Relaxed surfaces of Bi2Sb2Se5Te (P21/m)

Miller indices refer to the conventional cell with roughly a = 12.1 Å, b = 4.1 Å, c = 11.7 Å, beta = 90.3°. A slab's termination, or an adsorbate's site, needn't be the most stable one. Unless it was free, the lattice is the bulk crystal's, which may come from another functional.

A (100) slab (4 Bi, 4 Sb, 10 Se and 2 Te atoms), relaxed in r2SCAN+rVV10 with the first 6 atoms held:
20
Lattice="4.1054 0 0 0 11.6603 0 0 0 25.794" pbc="T T F"
Se 3.079 5.252 11.283
Sb 3.079 0.579 11.53
Se 1.026 2.305 12.284
Te 3.079 8.28 13.126
Sb 1.026 6.395 14.055
Se 1.026 11.163 14.341
Se 3.079 9.521 7.18
Sb 1.026 11.153 8.015
Se 1.026 6.436 8.087
Se 3.079 1.6 9.148
Bi 3.079 7.719 9.419
Bi 1.026 3.896 9.974
Se 1.026 10.212 10.399
Se 3.079 4.339 15.298
Bi 3.079 9.818 15.693
Bi 1.026 1.915 16.213
Se 1.026 7.508 16.401
Se 3.079 0.605 17.555
Sb 3.079 5.414 17.633
Te 1.026 3.676 18.747

A (301) slab (12 Bi, 12 Sb, 30 Se and 6 Te atoms), relaxed in r2SCAN+rVV10 with the first 28 atoms held:
60
Lattice="4.1054 0 0 0 36.9163 0 0 0 28.4549" pbc="T T F"
Bi 1.026 12.662 11.831
Sb 3.079 26.519 11.928
Sb 3.079 8.961 12.225
Te 1.026 24.433 12.183
Te 3.079 4.697 12.426
Sb 1.026 20.169 12.384
Sb 1.026 2.611 12.681
Bi 3.079 16.468 12.777
Bi 1.026 34.801 13.042
Se 3.079 0.353 13.182
Se 1.026 10.342 13.506
Se 3.079 13.455 13.533
Se 3.079 33.12 13.931
Se 3.079 21.689 14.131
Se 1.026 18.449 14.324
Se 1.026 7.017 14.524
Se 1.026 26.683 14.922
Se 3.079 29.795 14.949
Se 1.026 2.868 15.273
Bi 3.079 5.336 15.412
Bi 1.026 23.669 15.677
Sb 3.079 0.611 15.774
Te 1.026 35.441 16.029
Sb 3.079 19.968 16.071
Sb 1.026 31.177 16.23
Te 3.079 15.705 16.272
Sb 1.026 13.618 16.527
Bi 3.079 27.476 16.624
Se 3.079 7.668 7.291
Se 1.026 3.991 8.039
Te 3.079 30.637 8.443
Sb 1.026 9.037 8.574
Sb 1.026 28.585 8.902
Bi 3.079 5.448 9.064
Bi 1.026 23.743 9.334
Se 3.079 26.323 9.37
Se 3.079 21.968 9.627
Se 3.079 10.673 10.271
Se 1.026 7.464 10.597
Se 1.026 33.129 10.574
Se 1.026 15.644 11.073
Se 3.079 18.775 11.145
Bi 3.079 31.394 11.374
Se 1.026 28.859 11.467
Se 3.079 11.279 16.988
Bi 1.026 8.744 17.081
Se 1.026 21.362 17.309
Se 3.079 24.494 17.381
Se 3.079 7.009 17.881
Se 3.079 32.674 17.858
Se 1.026 29.465 18.184
Se 1.026 18.17 18.828
Se 1.026 13.815 19.085
Bi 3.079 16.394 19.121
Bi 1.026 34.69 19.391
Sb 3.079 11.553 19.552
Sb 3.079 31.101 19.88
Te 1.026 9.501 20.012
Se 3.079 36.147 20.416
Se 1.026 32.469 21.164

A (20-1) slab (8 Bi, 8 Sb, 20 Se and 4 Te atoms), relaxed in r2SCAN+rVV10 with the first 20 atoms held:
40
Lattice="4.1054 0 0 0 26.4238 0 0 0 24.8109" pbc="T T F"
Bi 1.026 14.319 10.507
Te 3.079 20.444 10.514
Sb 3.079 10.462 10.617
Se 1.026 17.326 10.764
Se 3.079 23.981 10.755
Se 3.079 6.016 10.929
Se 3.079 1.823 10.964
Sb 1.026 4.137 11.056
Bi 1.026 25.763 11.345
Se 3.079 12.525 12.208
Se 1.026 9.278 12.603
Bi 3.079 22.464 13.466
Sb 3.079 17.666 13.755
Se 1.026 19.98 13.847
Se 1.026 15.786 13.882
Se 3.079 4.477 14.047
Se 1.026 24.246 14.056
Sb 1.026 11.341 14.194
Te 1.026 1.358 14.297
Bi 3.079 7.484 14.304
Se 1.026 19.266 7.175
Bi 3.079 6.417 8.232
Sb 3.079 1.572 8.407
Se 1.026 8.211 8.39
Se 1.026 3.893 8.492
Se 1.026 26.156 8.503
Se 3.079 14.819 8.627
Sb 1.026 21.282 8.674
Te 1.026 11.713 8.936
Bi 3.079 17.717 8.904
Bi 1.026 4.085 15.907
Te 3.079 10.089 15.875
Sb 3.079 0.521 16.136
Se 1.026 6.984 16.184
Se 3.079 17.909 16.319
Se 3.079 22.07 16.308
Se 3.079 13.591 16.421
Sb 1.026 20.231 16.404
Bi 1.026 15.386 16.578
Se 3.079 2.536 17.636

A (201) slab (8 Bi, 8 Sb, 20 Se and 4 Te atoms), relaxed in r2SCAN+rVV10 with the first 18 atoms held:
40
Lattice="4.1054 0 0 0 26.1925 0 0 0 25.0163" pbc="T T F"
Bi 3.079 4.202 10.545
Sb 1.026 7.921 10.699
Se 3.079 1.111 10.85
Se 1.026 20.79 10.885
Se 1.026 16.576 11.017
Te 1.026 12.168 11.127
Sb 3.079 14.269 11.18
Bi 3.079 18.997 11.517
Se 1.026 5.934 12.366
Se 3.079 9.168 12.651
Bi 1.026 22.298 13.499
Sb 1.026 0.833 13.836
Te 3.079 2.934 13.889
Se 3.079 24.719 13.999
Se 3.079 20.504 14.132
Se 1.026 13.991 14.167
Sb 3.079 7.181 14.317
Bi 1.026 10.9 14.471
Se 3.079 25.29 7.36
Se 3.079 10.077 8.249
Bi 1.026 11.882 8.214
Sb 1.026 16.736 8.438
Te 3.079 18.81 8.424
Se 3.079 14.404 8.613
Se 1.026 3.687 8.697
Bi 1.026 0.748 9.004
Sb 3.079 23.447 9.047
Se 3.079 6.729 9.266
Se 1.026 24.375 10.566
Se 3.079 16.919 14.45
Se 1.026 8.373 15.75
Bi 3.079 14.354 16.012
Sb 1.026 17.848 15.969
Se 3.079 11.415 16.319
Se 1.026 0.698 16.403
Te 1.026 22.484 16.593
Sb 3.079 24.558 16.578
Bi 3.079 3.22 16.803
Se 1.026 5.025 16.767
Se 1.026 16.005 17.656
